Relaxed crystal structures

Cu2TiIn (Fm-3m), relaxed in PBE:
{"group": "Fm-3m", "cell": {"a": 6.262}, "sites": [["Cu", "8c", 0.25, 0.25, 0.25], ["Ti", "4a", 0, 0, 0], ["In", "4b", 0.5, 0.5, 0.5]]}

Ti3In (P63/mmc), relaxed in PBE:
{"group": "P6_3/mmc", "cell": {"a": 5.922, "c": 4.792}, "sites": [["Ti", "6h", 0.8355, 0.671, 0.25], ["In", "2c", "1/3", "2/3", 0.25]]}

Ti5CuSb2 (I4/mcm), relaxed in PBE:
{"group": "I4/mcm", "cell": {"a": 10.457, "c": 5.134}, "sites": [["Ti", "4b", 0, 0.5, 0.25], ["Ti", "16k", 0.074, 0.214, 0], ["Cu", "4a", 0, 0, 0.25], ["Sb", "8h", 0.164, 0.664, 0]]}

Ti6InSb (Pm-3), relaxed in PBE:
{"group": "Pm-3", "cell": {"a": 5.239}, "sites": [["Ti", "6f", 0.2491, 0, 0.5], ["In", "1a", 0, 0, 0], ["Sb", "1b", 0.5, 0.5, 0.5]]}

Ti2CuBe3 (R-3m), relaxed in PBE:
{"group": "R-3m", "cell": {"a": 4.635, "c": 11.3}, "sites": [["Ti", "6c", 0, 0, 0.3766], ["Be", "9d", 0.5, 0, 0.5], ["Cu", "3a", 0, 0, 0]]}

Sc6TiIn (P-6m2), relaxed in PBE:
{"group": "P-6m2", "cell": {"a": 6.47, "c": 5.09}, "sites": [["In", "1a", 0, 0, 0], ["Ti", "1d", "1/3", "2/3", 0.5], ["Sc", "3j", 0.4935, 0.5065, 0], ["Sc", "3k", 0.8338, 0.1662, 0.5]]}

Ti6InBi (Pm-3), relaxed in PBE:
{"group": "Pm-3", "cell": {"a": 5.286}, "sites": [["Ti", "6f", 0.2465, 0, 0.5], ["In", "1a", 0, 0, 0], ["Bi", "1b", 0.5, 0.5, 0.5]]}

Ti6InTe (Pm-3), relaxed in PBE:
{"group": "Pm-3", "cell": {"a": 5.23}, "sites": [["Ti", "6f", 0.2487, 0, 0.5], ["In", "1a", 0, 0, 0], ["Te", "1b", 0.5, 0.5, 0.5]]}

Ti2VIn (P42/mmc), relaxed in PBE:
{"group": "P4_2/mmc", "cell": {"a": 5.185, "c": 5.166}, "sites": [["Ti", "4k", 0.2496, 0.5, 0.5], ["V", "2e", 0, 0, 0.25], ["In", "2c", 0, 0.5, 0]]}
